Relaxed crystal structures

LiInRh4O8 (F-43m), relaxed in r2SCAN:
{"group": "F-43m", "cell": {"a": 8.648}, "sites": [["Li", "4a", 0, 0, 0], ["In", "4c", 0.25, 0.25, 0.25], ["Rh", "16e", 0.6272, 0.6272, 0.6272], ["O", "16e", 0.3885, 0.3885, 0.3885], ["O", "16e", 0.8615, 0.8615, 0.8615]]}

LiCoRhO4 (Imma), relaxed in r2SCAN:
{"group": "Imma", "cell": {"a": 5.98, "b": 5.635, "c": 8.248}, "sites": [["Li", "4e", 0, 0.25, 0.3781], ["Co", "4a", 0, 0, 0], ["Rh", "4d", 0.25, 0.25, 0.75], ["O", "8h", 0, -0.0172, 0.2287], ["O", "8i", 0.2139, 0.25, -0.0075]]}

LiNi2RhO6 (C2/m), relaxed in r2SCAN:
{"group": "C2/m", "cell": {"a": 4.966, "b": 8.614, "c": 5.091, "beta": 107.44}, "sites": [["Li", "2d", 0, 0.5, 0.5], ["Rh", "2a", 0, 0, 0], ["Ni", "4g", 0, 0.3318, 0], ["O", "4i", 0.708, 0, 0.1999], ["O", "8j", 0.2395, 0.1726, 0.2005]]}

LiCo2RhO6 (R3), relaxed in r2SCAN:
{"group": "R3", "cell": {"a": 4.877, "c": 13.051}, "sites": [["Li", "3a", 0, 0, 0.13], ["Rh", "3a", 0, 0, 0.3376], ["Co", "3a", 0, 0, 0.6508], ["Co", "3a", 0, 0, 0.8455], ["O", "9b", 0.3327, 0.0038, 0.2501], ["O", "9b", 0.7137, 0.0059, 0.7462]]}

LiNi2RhO6 (Cm), relaxed in r2SCAN:
{"group": "Cm", "cell": {"a": 13.287, "b": 2.885, "c": 4.786, "beta": 95.88}, "sites": [["Li", "2a", 0.21, 0, 0.11], ["Rh", "2a", 0.0084, 0, 0.045], ["Ni", "2a", 0.6718, 0, 0.5887], ["Ni", "2a", 0.3567, 0, 0.5145], ["O", "2a", 0.1047, 0, 0.3992], ["O", "2a", 0.9313, 0, 0.6834], ["O", "2a", 0.5978, 0, 0.9106], ["O", "2a", 0.4282, 0, 0.1844], ["O", "2a", 0.2488, 0, 0.7537], ["O", "2a", 0.7731, 0, 0.3422]]}

LiRhGe2O6 (C2/c), relaxed in r2SCAN:
{"group": "C2/c", "cell": {"a": 9.632, "b": 8.801, "c": 5.252, "beta": 102.7}, "sites": [["Li", "4e", 0, 0.2665, 0.25], ["Rh", "4e", 0, 0.9088, 0.25], ["Ge", "8f", 0.3023, 0.0932, 0.2139], ["O", "8f", 0.1126, 0.0862, 0.129], ["O", "8f", 0.3796, 0.2518, 0.3787], ["O", "8f", 0.3587, 0.066, -0.0817]]}
